Relaxed structures from a DFT study of As substituting for Si at the (113) twin boundary in C54 TiSi2

They can include metastable forms and reference structures, such as a clean host or a free molecule. Learned potentials proposed many of the starting structures, and made any amorphous part.

A periodic cell (1 As, 95 Si and 48 Ti atoms), relaxed in r2SCAN with the first 20 atoms held:
144
Lattice="9.5151 0 0 3.6002 7.5218 0 0 0 28.5201" pbc="T T T"
Si 4.846 6.03 0.62
Si 9.604 6.03 0.62
Si 2.332 2.714 0.798
Si 7.089 2.714 0.798
Si 7.17 7.119 0.988
Si 11.927 7.119 0.988
Ti 4.736 3.611 1.325
Ti 9.494 3.611 1.325
Ti 1.089 0.76 1.959
Ti 5.847 0.76 1.959
Si 5.851 3.106 26.731
Si 10.609 3.106 26.731
Si 4.641 5.986 26.879
Si 9.398 5.986 26.879
Ti 3.598 1.864 27.319
Ti 8.355 1.864 27.319
Si 1.187 0.91 28.019
Si 5.945 0.91 28.019
Ti 2.397 4.916 28.019
Ti 7.155 4.916 28.019
Si 2.35 4.867 2.131
Si 7.107 4.867 2.131
Si 3.525 1.894 2.76
Si 8.282 1.893 2.76
Si 4.795 5.924 3.014
Si 9.552 5.924 3.013
Si 5.93 3.073 3.506
Si 10.688 3.072 3.506
Ti 7.142 7.052 3.666
Ti 11.9 7.053 3.667
Ti 3.535 4.161 4.301
Ti 8.292 4.16 4.3
Si 1.131 0.718 4.492
Si 5.888 0.719 4.491
Si 5.933 5.319 5.122
Si 10.692 5.318 5.12
Si 3.578 1.813 5.265
Si 8.337 1.813 5.265
Si 3.603 6.428 5.837
Si 8.36 6.428 5.834
Ti 5.942 2.954 6.044
Ti 10.7 2.953 6.044
Ti 2.356 0.052 6.627
Ti 7.114 0.054 6.623
Si 3.545 4.115 6.843
Si 8.302 4.115 6.842
Si 4.714 1.201 7.415
Si 9.471 1.201 7.417
Si 5.989 5.216 7.615
Si 10.743 5.217 7.61
Si 2.412 2.314 8.166
Si 7.167 2.317 8.167
Ti 3.584 6.371 8.38
Ti 8.339 6.372 8.375
Ti 4.768 3.453 8.984
Ti 9.525 3.453 8.984
Si 2.337 0.006 9.172
Si 7.093 0.011 9.162
Si 2.367 4.615 9.786
Si 7.124 4.621 9.795
Si 4.794 1.086 9.931
Si 9.559 1.088 9.933
Si 4.814 5.721 10.505
Si 9.572 5.729 10.486
Ti 2.374 2.265 10.698
Ti 7.132 2.273 10.701
Ti 7.165 6.825 11.321
Ti 11.917 6.837 11.3
Si 4.76 3.449 11.557
Si 9.52 3.469 11.553
Si 1.217 0.465 12.108
Si 5.961 0.484 12.091
Si 2.538 4.425 12.366
Si 7.279 4.414 12.452
Si 3.715 1.533 12.62
Si 8.487 1.556 12.617
Ti 4.78 5.645 13.04
Ti 9.544 5.673 13
Si 12.003 6.703 13.721
Ti 5.964 2.609 13.759
Ti 10.744 2.612 13.755
Si 7.202 6.589 13.762
Si 3.517 1.492 14.884
Si 8.268 1.503 14.883
As 10.741 4.848 15.004
Si 6.012 4.805 15.064
Si 1.2 0.387 15.264
Si 5.936 0.421 15.261
Ti 3.593 3.904 15.618
Ti 8.372 3.906 15.628
Ti 7.26 6.758 16.233
Ti 12.024 6.756 16.212
Si 1.253 2.605 16.436
Si 6.01 2.652 16.404
Si 4.823 5.616 17.03
Si 9.553 5.607 17.102
Si 3.562 1.591 17.288
Si 8.314 1.59 17.286
Si 2.434 4.43 17.819
Si 7.16 4.441 17.79
Ti 1.214 0.45 17.947
Ti 5.969 0.461 17.94
Ti 4.821 3.35 18.58
Ti 9.573 3.357 18.581
Si 7.227 6.795 18.768
Si 11.982 6.793 18.765
Si 2.425 2.194 19.402
Si 7.183 2.195 19.4
Si 4.778 5.703 19.543
Si 9.539 5.696 19.579
Si 4.759 1.083 20.117
Si 9.512 1.086 20.116
Ti 2.419 4.562 20.333
Ti 7.174 4.56 20.328
Ti 6.003 7.461 20.906
Ti 10.762 7.465 20.907
Si 4.817 3.4 21.124
Si 9.576 3.398 21.126
Si 3.65 6.318 21.696
Si 8.398 6.318 21.702
Si 2.372 2.299 21.896
Si 7.129 2.301 21.896
Si 5.949 5.204 22.448
Si 10.707 5.205 22.451
Ti 4.78 1.147 22.66
Ti 9.538 1.147 22.66
Ti 3.594 4.064 23.264
Ti 8.352 4.065 23.265
Si 6.029 7.511 23.449
Si 10.787 7.512 23.45
Si 5.997 2.9 24.073
Si 10.754 2.9 24.074
Si 3.571 6.432 24.211
Si 8.329 6.432 24.215
Si 3.548 1.797 24.785
Si 8.307 1.797 24.785
Ti 6 5.248 24.981
Ti 10.758 5.248 24.982
Ti 1.198 0.696 25.588
Ti 5.956 0.697 25.589
Si 3.616 4.058 25.833
Si 8.373 4.058 25.833
Si 7.153 7.056 26.376
Si 11.911 7.056 26.376

A periodic cell (1 As, 95 Si and 48 Ti atoms), relaxed in r2SCAN with the first 20 atoms held:
144
Lattice="9.5151 0 0 3.6002 7.5218 0 0 0 28.5201" pbc="T T T"
Si 4.846 6.03 0.62
Si 9.604 6.03 0.62
Si 2.332 2.714 0.798
Si 7.089 2.714 0.798
Si 7.17 7.119 0.988
Si 11.927 7.119 0.988
Ti 4.736 3.611 1.325
Ti 9.494 3.611 1.325
Ti 1.089 0.76 1.959
Ti 5.847 0.76 1.959
Si 5.851 3.106 26.731
Si 10.609 3.106 26.731
Si 4.641 5.986 26.879
Si 9.398 5.986 26.879
Ti 3.598 1.864 27.319
Ti 8.355 1.864 27.319
Si 1.187 0.91 28.019
Si 5.945 0.91 28.019
Ti 2.397 4.916 28.019
Ti 7.155 4.916 28.019
Si 2.345 4.866 2.13
Si 7.101 4.866 2.131
Si 3.521 1.892 2.76
Si 8.279 1.892 2.759
Si 4.787 5.922 3.012
Si 9.544 5.923 3.011
Si 5.927 3.066 3.509
Si 10.687 3.067 3.503
Ti 7.135 7.049 3.665
Ti 11.892 7.051 3.661
Ti 3.528 4.154 4.296
Ti 8.287 4.155 4.297
Si 1.119 0.713 4.491
Si 5.882 0.711 4.493
Si 5.924 5.306 5.114
Si 10.682 5.314 5.113
Si 3.572 1.805 5.267
Si 8.327 1.803 5.262
Si 3.588 6.419 5.826
Si 8.35 6.419 5.834
Ti 10.685 2.949 6.04
Ti 5.931 2.939 6.054
Ti 2.34 0.042 6.624
Ti 7.1 0.049 6.633
Si 3.531 4.106 6.833
Si 8.273 4.103 6.833
Si 4.697 1.189 7.428
Si 9.461 1.194 7.409
Si 5.967 5.202 7.599
Si 10.733 5.212 7.596
Si 2.401 2.302 8.155
Si 7.157 2.289 8.206
Ti 3.566 6.367 8.363
Ti 8.325 6.354 8.376
Ti 9.512 3.439 8.937
Ti 4.751 3.438 8.974
Si 5.92 7.516 9.158
Si 10.688 7.498 9.191
Si 2.351 4.621 9.764
Si 7.12 4.554 9.754
Si 4.825 1.078 9.947
Si 9.453 1.095 9.944
Si 4.788 5.682 10.458
Si 9.552 5.695 10.496
Ti 2.391 2.273 10.682
Ti 7.152 2.228 10.806
Ti 7.183 6.818 11.282
Ti 11.905 6.809 11.323
Si 9.649 3.383 11.415
Si 4.67 3.44 11.542
Si 1.284 0.41 11.841
Si 6.017 0.403 12.25
Si 7.006 4.523 12.26
Si 2.401 4.489 12.356
Si 3.731 1.492 12.599
Ti 9.416 5.494 12.992
Ti 4.692 5.644 12.994
Si 8.322 2.809 13.225
Si 7.118 6.665 13.723
As 9.325 0.253 13.779
Ti 1.29 2.628 13.78
Ti 5.834 2.723 13.751
Si 3.61 1.502 14.875
Si 5.997 4.9 15.043
Si 10.859 4.902 14.975
Si 9.561 7.138 14.971
Si 7.43 1.413 15.264
Si 1.416 0.546 15.53
Ti 8.397 3.838 15.607
Ti 3.628 3.899 15.664
Ti 7.279 6.766 16.219
Ti 12.075 6.753 16.224
Si 5.914 2.806 16.438
Si 10.75 2.767 16.422
Si 9.624 5.565 17.049
Si 4.852 5.636 17.053
Si 3.58 1.602 17.285
Si 8.466 1.573 17.329
Si 2.445 4.476 17.815
Si 7.205 4.454 17.786
Ti 6.004 0.458 17.867
Ti 1.235 0.467 18.006
Ti 4.82 3.371 18.596
Ti 9.591 3.375 18.611
Si 7.248 6.803 18.77
Si 11.99 6.807 18.779
Si 2.45 2.214 19.413
Si 7.194 2.201 19.366
Si 9.546 5.73 19.549
Si 4.801 5.712 19.567
Si 4.791 1.086 20.092
Si 9.516 1.104 20.142
Ti 2.434 4.577 20.339
Ti 7.197 4.569 20.32
Ti 6.024 7.476 20.909
Ti 10.777 7.476 20.909
Si 4.838 3.404 21.131
Si 9.595 3.412 21.143
Si 3.661 6.328 21.709
Si 8.42 6.323 21.703
Si 2.385 2.308 21.902
Si 7.141 2.313 21.888
Si 5.965 5.213 22.447
Si 10.722 5.216 22.457
Ti 4.792 1.154 22.653
Ti 9.547 1.158 22.67
Ti 3.609 4.07 23.267
Ti 8.363 4.073 23.271
Si 6.039 7.517 23.449
Si 7.195 0.001 23.452
Si 6.01 2.903 24.072
Si 10.765 2.907 24.08
Si 3.58 6.436 24.216
Si 8.337 6.438 24.215
Si 3.56 1.8 24.783
Si 8.313 1.804 24.788
Ti 6.006 5.252 24.982
Ti 10.763 5.254 24.985
Ti 1.205 0.7 25.589
Ti 5.963 0.7 25.59
Si 3.619 4.06 25.833
Si 8.375 4.061 25.835
Si 7.156 7.059 26.378
Si 11.913 7.059 26.379

A periodic cell (96 Si and 48 Ti atoms), relaxed in r2SCAN with the first 20 atoms held:
144
Lattice="9.5151 0 0 3.6002 7.5218 0 0 0 28.5201" pbc="T T T"
Si 4.846 6.03 0.62
Si 9.604 6.03 0.62
Si 2.332 2.714 0.798
Si 7.089 2.714 0.798
Si 7.17 7.119 0.988
Si 11.927 7.119 0.988
Ti 4.736 3.611 1.325
Ti 9.494 3.611 1.325
Ti 1.089 0.76 1.959
Ti 5.847 0.76 1.959
Si 5.851 3.106 26.731
Si 10.609 3.106 26.731
Si 4.641 5.986 26.879
Si 9.398 5.986 26.879
Ti 3.598 1.864 27.319
Ti 8.355 1.864 27.319
Si 1.187 0.91 28.019
Si 5.945 0.91 28.019
Ti 2.397 4.916 28.019
Ti 7.155 4.916 28.019
Si 2.344 4.866 2.132
Si 7.1 4.866 2.133
Si 3.52 1.895 2.765
Si 8.277 1.895 2.762
Si 4.786 5.922 3.015
Si 9.542 5.924 3.014
Si 5.924 3.069 3.514
Si 10.684 3.07 3.508
Ti 7.133 7.051 3.669
Ti 11.89 7.053 3.664
Ti 3.525 4.158 4.304
Ti 8.283 4.16 4.303
Si 1.115 0.716 4.495
Si 5.878 0.715 4.497
Si 5.919 5.312 5.123
Si 10.678 5.319 5.12
Si 3.567 1.809 5.275
Si 8.322 1.807 5.269
Si 3.583 6.426 5.835
Si 8.344 6.426 5.843
Ti 10.679 2.954 6.047
Ti 5.925 2.945 6.061
Ti 2.334 0.049 6.633
Ti 7.093 0.057 6.642
Si 3.526 4.112 6.844
Si 8.264 4.111 6.841
Si 4.69 1.198 7.44
Si 9.451 1.202 7.421
Si 5.961 5.209 7.615
Si 10.725 5.22 7.605
Si 2.392 2.311 8.168
Si 7.147 2.299 8.216
Ti 3.559 6.375 8.376
Ti 8.316 6.361 8.387
Ti 9.502 3.45 8.947
Ti 4.74 3.45 8.995
Si 2.309 0.004 9.169
Si 10.684 7.508 9.2
Si 2.342 4.63 9.774
Si 7.101 4.573 9.785
Si 4.806 1.085 9.962
Si 9.463 1.102 9.96
Si 4.779 5.714 10.49
Si 9.536 5.717 10.511
Ti 2.373 2.284 10.697
Ti 7.14 2.236 10.814
Ti 7.159 6.828 11.3
Ti 11.895 6.829 11.341
Si 9.617 3.411 11.427
Si 4.667 3.466 11.565
Si 1.247 0.457 11.93
Si 6.004 0.413 12.264
Si 7.023 4.515 12.329
Si 2.384 4.506 12.354
Si 3.726 1.51 12.608
Ti 9.415 5.514 13.006
Ti 4.64 5.688 13.042
Si 8.329 2.621 13.207
Si 7.098 6.675 13.734
Si 9.255 0.321 13.769
Ti 1.293 2.632 13.768
Ti 5.831 2.719 13.764
Si 3.581 1.499 14.885
Si 5.997 4.892 15.041
Si 10.858 4.891 14.974
Si 9.543 7.155 14.981
Si 7.466 1.391 15.226
Si 1.351 0.49 15.464
Ti 8.388 3.838 15.572
Ti 3.634 3.895 15.66
Ti 7.27 6.763 16.218
Ti 12.095 6.753 16.178
Si 10.759 2.735 16.404
Si 5.923 2.79 16.429
Si 4.853 5.633 17.05
Si 9.616 5.554 17.038
Si 3.588 1.596 17.284
Si 8.464 1.571 17.315
Si 7.214 4.445 17.77
Si 2.445 4.465 17.802
Ti 6.011 0.448 17.856
Ti 1.242 0.464 17.984
Ti 4.827 3.367 18.589
Ti 9.596 3.369 18.599
Si 7.25 6.797 18.761
Si 11.996 6.801 18.755
Si 2.453 2.208 19.405
Si 7.2 2.194 19.357
Si 9.551 5.724 19.537
Si 4.805 5.711 19.556
Si 4.796 1.083 20.083
Si 9.522 1.096 20.128
Ti 2.436 4.575 20.326
Ti 7.2 4.563 20.309
Ti 6.028 7.473 20.902
Ti 10.783 7.47 20.898
Si 4.84 3.401 21.123
Si 9.597 3.407 21.133
Si 3.666 6.324 21.701
Si 8.424 6.319 21.695
Si 2.388 2.306 21.894
Si 7.143 2.309 21.88
Si 5.969 5.211 22.44
Si 10.725 5.212 22.449
Ti 4.793 1.151 22.646
Ti 9.549 1.155 22.661
Ti 3.612 4.068 23.262
Ti 8.366 4.069 23.265
Si 6.04 7.516 23.444
Si 10.796 7.52 23.444
Si 6.012 2.9 24.066
Si 10.768 2.905 24.074
Si 3.581 6.435 24.21
Si 8.338 6.436 24.209
Si 3.562 1.799 24.78
Si 8.315 1.802 24.784
Ti 6.006 5.251 24.977
Ti 10.763 5.253 24.98
Ti 1.207 0.699 25.586
Ti 5.964 0.698 25.586
Si 3.619 4.059 25.83
Si 8.376 4.06 25.831
Si 7.157 7.058 26.374
Si 11.914 7.058 26.375

A periodic cell (96 Si and 48 Ti atoms), relaxed in r2SCAN with the first 20 atoms held:
144
Lattice="9.5151 0 0 3.6002 7.5218 0 0 0 28.5201" pbc="T T T"
Si 4.846 6.03 0.62
Si 9.604 6.03 0.62
Si 2.332 2.714 0.798
Si 7.089 2.714 0.798
Si 7.17 7.119 0.988
Si 11.927 7.119 0.988
Ti 4.736 3.611 1.325
Ti 9.494 3.611 1.325
Ti 1.089 0.76 1.959
Ti 5.847 0.76 1.959
Si 5.851 3.106 26.731
Si 10.609 3.106 26.731
Si 4.641 5.986 26.879
Si 9.398 5.986 26.879
Ti 3.598 1.864 27.319
Ti 8.355 1.864 27.319
Si 1.187 0.91 28.019
Si 5.945 0.91 28.019
Ti 2.397 4.916 28.019
Ti 7.155 4.916 28.019
Si 2.346 4.867 2.134
Si 7.104 4.867 2.134
Si 3.522 1.894 2.764
Si 8.28 1.894 2.764
Si 4.791 5.922 3.016
Si 9.549 5.922 3.016
Si 5.926 3.073 3.511
Si 10.683 3.073 3.511
Ti 7.137 7.052 3.671
Ti 11.895 7.052 3.671
Ti 3.529 4.161 4.308
Ti 8.286 4.161 4.308
Si 1.123 0.718 4.497
Si 5.88 0.718 4.496
Si 5.925 5.32 5.129
Si 10.682 5.32 5.129
Si 3.57 1.811 5.271
Si 8.328 1.812 5.271
Si 3.593 6.429 5.846
Si 8.35 6.429 5.846
Ti 5.931 2.953 6.052
Ti 10.688 2.953 6.052
Ti 2.344 0.054 6.636
Ti 7.102 0.054 6.635
Si 3.531 4.115 6.852
Si 8.289 4.115 6.852
Si 4.699 1.202 7.427
Si 9.456 1.202 7.427
Si 5.975 5.216 7.624
Si 10.732 5.216 7.624
Si 2.396 2.315 8.18
Si 7.153 2.315 8.179
Ti 3.568 6.371 8.391
Ti 8.326 6.371 8.391
Ti 4.751 3.456 8.998
Ti 9.509 3.456 8.998
Si 2.318 0.006 9.182
Si 7.076 0.006 9.182
Si 2.349 4.622 9.808
Si 7.106 4.622 9.808
Si 4.776 1.087 9.944
Si 9.534 1.087 9.944
Si 4.796 5.724 10.521
Si 9.554 5.725 10.521
Ti 2.348 2.272 10.715
Ti 7.107 2.271 10.714
Ti 7.147 6.826 11.326
Ti 11.906 6.826 11.326
Si 4.732 3.463 11.569
Si 9.491 3.464 11.569
Si 1.193 0.466 12.108
Si 5.95 0.466 12.109
Si 2.493 4.418 12.467
Si 7.253 4.418 12.467
Si 3.706 1.537 12.62
Si 8.464 1.538 12.62
Ti 4.749 5.66 13.06
Ti 9.508 5.66 13.059
Ti 5.952 2.606 13.758
Ti 10.71 2.603 13.758
Si 7.158 6.614 13.761
Si 11.912 6.616 13.761
Si 3.503 1.487 14.883
Si 8.266 1.486 14.882
Si 6.021 4.809 15.057
Si 10.779 4.808 15.055
Si 5.937 0.397 15.247
Si 1.181 0.393 15.25
Ti 3.617 3.907 15.587
Ti 8.375 3.907 15.585
Ti 7.267 6.759 16.221
Ti 12.024 6.758 16.221
Si 6.005 2.653 16.392
Si 10.764 2.652 16.392
Si 4.831 5.624 17.025
Si 9.589 5.623 17.025
Si 3.562 1.596 17.278
Si 8.319 1.595 17.278
Si 2.427 4.448 17.771
Si 7.186 4.447 17.772
Ti 1.215 0.467 17.933
Ti 5.972 0.467 17.93
Ti 4.824 3.359 18.568
Ti 9.582 3.358 18.568
Si 7.228 6.801 18.758
Si 11.986 6.802 18.758
Si 2.427 2.2 19.391
Si 7.184 2.2 19.391
Si 4.78 5.708 19.532
Si 9.538 5.708 19.532
Si 4.759 1.091 20.106
Si 9.516 1.092 20.107
Ti 2.419 4.567 20.313
Ti 7.177 4.566 20.313
Ti 6.005 7.466 20.897
Ti 10.762 7.466 20.896
Si 4.817 3.406 21.113
Si 9.575 3.406 21.113
Si 3.651 6.319 21.687
Si 8.408 6.319 21.688
Si 2.374 2.304 21.885
Si 7.132 2.304 21.886
Si 5.954 5.206 22.44
Si 10.712 5.206 22.44
Ti 4.781 1.15 22.652
Ti 9.538 1.15 22.652
Ti 3.598 4.066 23.258
Ti 8.355 4.066 23.259
Si 6.03 7.514 23.442
Si 10.788 7.515 23.442
Si 5.999 2.901 24.067
Si 10.757 2.901 24.067
Si 3.572 6.434 24.205
Si 8.329 6.434 24.205
Si 3.551 1.798 24.781
Si 8.308 1.798 24.781
Ti 6 5.25 24.976
Ti 10.757 5.25 24.976
Ti 1.2 0.697 25.585
Ti 5.957 0.697 25.585
Si 3.615 4.059 25.829
Si 8.373 4.059 25.829
Si 7.154 7.056 26.372
Si 11.912 7.056 26.372

A slab (1 As, 95 Si and 48 Ti atoms), relaxed in r2SCAN with the first 20 atoms held:
144
Lattice="9.5151 0 0 3.6002 7.5218 0 0 0 40.75" pbc="T T F"
Si 5.832 3.123 18.405
Si 10.589 3.123 18.405
Si 4.633 6.003 18.535
Si 9.391 6.003 18.535
Ti 3.577 1.875 18.972
Ti 8.335 1.875 18.972
Si 1.158 0.936 19.682
Si 5.915 0.936 19.682
Ti 2.395 4.929 19.682
Ti 7.152 4.929 19.682
Si 4.847 6.037 20.796
Si 9.605 6.037 20.796
Si 2.337 2.722 20.983
Si 7.095 2.722 20.983
Si 7.171 7.128 21.169
Si 11.928 7.128 21.169
Ti 4.743 3.61 21.492
Ti 9.501 3.61 21.492
Ti 1.103 0.764 22.145
Ti 5.861 0.764 22.145
Si 3.621 1.437 6.501
Si 8.38 1.437 6.501
Si 5.987 4.774 6.723
Si 10.744 4.774 6.723
Si 1.207 0.368 7.07
Si 5.964 0.368 7.071
Ti 3.626 3.853 7.303
Ti 8.384 3.853 7.303
Si 5.995 2.652 7.944
Si 10.752 2.652 7.944
Ti 7.216 6.765 7.853
Ti 11.974 6.765 7.853
Si 4.798 5.711 8.592
Si 9.555 5.711 8.592
Si 3.583 1.589 8.893
Si 8.34 1.589 8.893
Si 2.405 4.487 9.41
Si 7.162 4.487 9.41
Ti 1.212 0.486 9.661
Ti 5.97 0.486 9.661
Ti 4.812 3.353 10.214
Ti 9.569 3.353 10.214
Si 7.216 6.82 10.403
Si 11.974 6.82 10.403
Si 2.438 2.229 11.026
Si 7.195 2.229 11.026
Si 4.76 5.723 11.156
Si 9.518 5.723 11.156
Si 4.736 1.112 11.779
Si 9.494 1.112 11.779
Ti 2.406 4.583 11.959
Ti 7.164 4.583 11.959
Ti 5.988 7.487 12.543
Ti 10.745 7.487 12.543
Si 4.803 3.428 12.766
Si 9.56 3.428 12.766
Si 3.641 6.334 13.337
Si 8.399 6.334 13.337
Si 2.361 2.324 13.533
Si 7.119 2.324 13.533
Si 5.946 5.223 14.09
Si 10.703 5.223 14.09
Ti 4.767 1.169 14.316
Ti 9.525 1.169 14.316
Ti 3.588 4.081 14.92
Ti 8.346 4.081 14.92
Si 2.418 0.014 15.095
Si 7.175 0.014 15.095
Si 5.989 2.917 15.717
Si 10.747 2.917 15.717
Si 3.559 6.45 15.858
Si 8.316 6.45 15.858
Si 3.535 1.816 16.439
Si 8.292 1.816 16.439
Ti 5.987 5.264 16.627
Ti 10.744 5.264 16.627
Ti 1.187 0.714 17.243
Ti 5.945 0.714 17.243
Si 3.604 4.074 17.487
Si 8.362 4.074 17.487
Si 7.144 7.067 18.029
Si 11.901 7.067 18.028
Si 2.359 4.874 22.314
Si 7.116 4.874 22.313
Si 3.531 1.903 22.947
Si 8.288 1.903 22.947
Si 4.797 5.929 23.192
Si 9.554 5.929 23.192
Si 5.938 3.077 23.69
Si 10.696 3.076 23.69
Ti 7.149 7.059 23.85
Ti 11.906 7.06 23.849
Ti 3.537 4.167 24.488
Ti 8.294 4.168 24.488
Si 1.135 0.722 24.682
Si 5.892 0.723 24.681
Si 5.934 5.322 25.295
Si 10.693 5.32 25.29
Si 3.589 1.814 25.456
Si 8.347 1.815 25.456
Si 3.601 6.434 26.025
Si 8.358 6.435 26.025
Ti 5.944 2.955 26.239
Ti 10.703 2.955 26.239
Ti 2.353 0.065 26.828
Ti 7.11 0.066 26.826
Si 3.537 4.113 27.025
Si 8.294 4.114 27.024
Si 4.708 1.214 27.621
Si 9.465 1.213 27.621
Si 5.956 5.232 27.77
Si 10.707 5.233 27.762
Si 2.408 2.304 28.39
Si 7.165 2.308 28.388
Ti 3.584 6.383 28.566
Ti 8.342 6.383 28.565
Ti 4.757 3.467 29.165
Ti 9.517 3.466 29.161
Si 5.949 7.501 29.392
Si 10.702 7.505 29.389
Si 2.33 4.602 29.849
Si 7.099 4.607 29.875
Si 4.797 1.082 30.144
Si 9.552 1.081 30.14
Si 4.766 5.739 30.716
Si 9.516 5.743 30.72
Ti 2.426 2.24 30.967
Ti 7.189 2.242 30.958
Ti 7.091 6.908 31.614
Ti 11.845 6.912 31.605
Si 4.837 3.432 31.71
Si 9.591 3.443 31.705
Si 2.573 4.458 32.203
Si 7.31 4.458 32.24
Si 1.025 0.488 32.327
Si 5.791 0.508 32.329
Ti 4.709 5.639 33.236
Ti 9.466 5.671 33.237
Si 3.9 1.857 33.264
Si 8.647 1.867 33.251
Ti 1.494 2.74 33.687
Ti 6.243 2.776 33.71
Si 7.039 5.535 34.233
As 11.78 5.461 34.3

A slab (1 As, 95 Si and 48 Ti atoms), relaxed in r2SCAN with the first 20 atoms held:
144
Lattice="9.5151 0 0 3.6002 7.5218 0 0 0 40.75" pbc="T T F"
Si 5.832 3.123 18.405
Si 10.589 3.123 18.405
Si 4.633 6.003 18.535
Si 9.391 6.003 18.535
Ti 3.577 1.875 18.972
Ti 8.335 1.875 18.972
Si 1.158 0.936 19.682
Si 5.915 0.936 19.682
Ti 2.395 4.929 19.682
Ti 7.152 4.929 19.682
Si 4.847 6.037 20.796
Si 9.605 6.037 20.796
Si 2.337 2.722 20.983
Si 7.095 2.722 20.983
Si 7.171 7.128 21.169
Si 11.928 7.128 21.169
Ti 4.743 3.61 21.492
Ti 9.501 3.61 21.492
Ti 1.103 0.764 22.145
Ti 5.861 0.764 22.145
Si 5.846 4.897 6.519
Si 10.768 4.714 6.609
Si 4.687 1.371 6.807
Si 7.277 1.45 6.807
Si 9.541 6.758 6.779
As 1.139 0.307 6.99
Ti 3.616 3.831 7.303
Ti 8.321 3.959 7.271
Ti 11.975 6.72 7.829
Ti 7.2 6.736 7.854
Si 1.293 2.597 7.989
Si 5.981 3.032 8.063
Si 4.829 5.625 8.617
Si 9.616 5.536 8.789
Si 3.454 1.649 8.873
Si 8.409 1.573 8.898
Ti 5.933 0.514 9.432
Si 2.393 4.488 9.429
Si 7.188 4.552 9.476
Ti 1.206 0.461 9.63
Ti 4.785 3.385 10.246
Ti 9.574 3.353 10.206
Si 11.965 6.816 10.388
Si 7.209 6.859 10.401
Si 7.17 2.215 10.973
Si 2.425 2.218 11.064
Si 4.768 5.735 11.186
Si 9.519 5.722 11.233
Si 4.772 1.104 11.721
Si 9.487 1.109 11.773
Ti 2.411 4.59 11.981
Ti 7.17 4.585 11.984
Ti 10.762 7.487 12.547
Ti 6.001 7.489 12.554
Si 4.81 3.428 12.778
Si 9.574 3.416 12.771
Si 3.643 6.339 13.347
Si 8.386 6.342 13.355
Si 2.359 2.319 13.55
Si 7.116 2.323 13.522
Si 5.938 5.226 14.101
Si 10.704 5.223 14.101
Ti 4.769 1.168 14.296
Ti 9.522 1.17 14.31
Ti 3.586 4.082 14.918
Ti 8.344 4.081 14.915
Si 2.417 0.012 15.099
Si 7.172 0.015 15.095
Si 5.991 2.912 15.719
Si 10.744 2.914 15.729
Si 3.563 6.45 15.863
Si 8.321 6.449 15.867
Si 3.54 1.812 16.436
Si 8.293 1.814 16.438
Ti 5.989 5.263 16.634
Ti 10.746 5.264 16.631
Ti 1.189 0.714 17.244
Ti 5.948 0.713 17.245
Si 3.606 4.073 17.487
Si 8.363 4.074 17.485
Si 7.143 7.069 18.029
Si 11.901 7.067 18.03
Si 2.359 4.873 22.313
Si 7.116 4.873 22.313
Si 3.531 1.902 22.946
Si 8.288 1.903 22.947
Si 4.797 5.929 23.192
Si 9.554 5.929 23.192
Si 5.937 3.077 23.69
Si 10.695 3.077 23.69
Ti 7.148 7.059 23.85
Ti 11.906 7.059 23.849
Ti 3.536 4.167 24.487
Ti 8.294 4.167 24.487
Si 1.134 0.722 24.681
Si 5.891 0.722 24.681
Si 5.935 5.322 25.294
Si 10.693 5.322 25.294
Si 3.589 1.814 25.456
Si 8.346 1.814 25.456
Si 3.601 6.434 26.025
Si 8.359 6.434 26.025
Ti 5.944 2.955 26.239
Ti 10.701 2.955 26.239
Ti 2.353 0.064 26.827
Ti 7.11 0.064 26.827
Si 3.536 4.113 27.023
Si 8.294 4.113 27.023
Si 4.707 1.211 27.62
Si 9.465 1.211 27.62
Si 5.955 5.232 27.771
Si 10.712 5.232 27.771
Si 2.408 2.306 28.387
Si 7.165 2.306 28.387
Ti 3.583 6.381 28.566
Ti 8.341 6.381 28.566
Ti 4.76 3.463 29.155
Ti 9.517 3.463 29.155
Si 5.945 7.505 29.391
Si 10.702 7.505 29.391
Si 2.342 4.604 29.872
Si 7.099 4.604 29.872
Si 4.791 1.081 30.144
Si 9.549 1.081 30.144
Si 4.755 5.742 30.721
Si 9.513 5.742 30.721
Ti 2.424 2.244 30.959
Ti 7.181 2.244 30.958
Ti 7.082 6.909 31.614
Ti 11.84 6.909 31.614
Si 4.833 3.434 31.696
Si 9.591 3.434 31.696
Si 2.539 4.461 32.239
Si 7.296 4.461 32.238
Si 1.026 0.503 32.33
Si 5.784 0.503 32.33
Si 3.874 1.88 33.248
Si 8.631 1.881 33.247
Ti 4.717 5.645 33.244
Ti 9.475 5.645 33.244
Ti 1.47 2.779 33.714
Ti 6.228 2.779 33.714
Si 7.044 5.508 34.25
Si 11.803 5.509 34.251
